Relaxed structures: WSTe on MoSi2N4

In the stack, the two sheets are strained by up to about 3% to share a cell.

The stack (Mo4N16S3Si8Te3W3), relaxed in r2SCAN+rVV10:
37
Lattice="5.7923 0 0 -2.8962 5.0163 0 0 0 27.9533" pbc="T T F"
N 1.448 0.836 7.003
N 4.344 0.836 7.003
N 0 3.344 7.003
N 2.896 3.344 7.003
Si 0 1.672 7.495
Si 2.896 1.672 7.495
Si -1.448 4.18 7.495
Si 1.448 4.18 7.495
N 0 1.672 9.232
N 2.896 1.672 9.232
N -1.448 4.18 9.232
N 1.448 4.18 9.232
Mo 0 0 10.479
Mo 2.896 0 10.479
Mo -1.448 2.508 10.479
Mo 1.448 2.508 10.479
N 0 1.672 11.726
N 2.896 1.672 11.726
N -1.448 4.18 11.726
N 1.448 4.18 11.726
Si 0 1.672 13.461
Si 2.896 1.672 13.46
Si -1.448 4.18 13.461
Si 1.448 4.18 13.461
N 1.447 0.837 13.955
N 4.344 0.835 13.956
N 0 3.345 13.957
N 2.897 3.344 13.954
Te 2.242 0.169 17.58
Te -0.655 1.843 17.58
Te 2.239 3.515 17.58
W 0.309 0.17 19.478
W 3.206 1.842 19.478
W 0.309 3.514 19.478
S 2.241 0.17 20.955
S -0.655 1.842 20.955
S 2.241 3.514 20.955
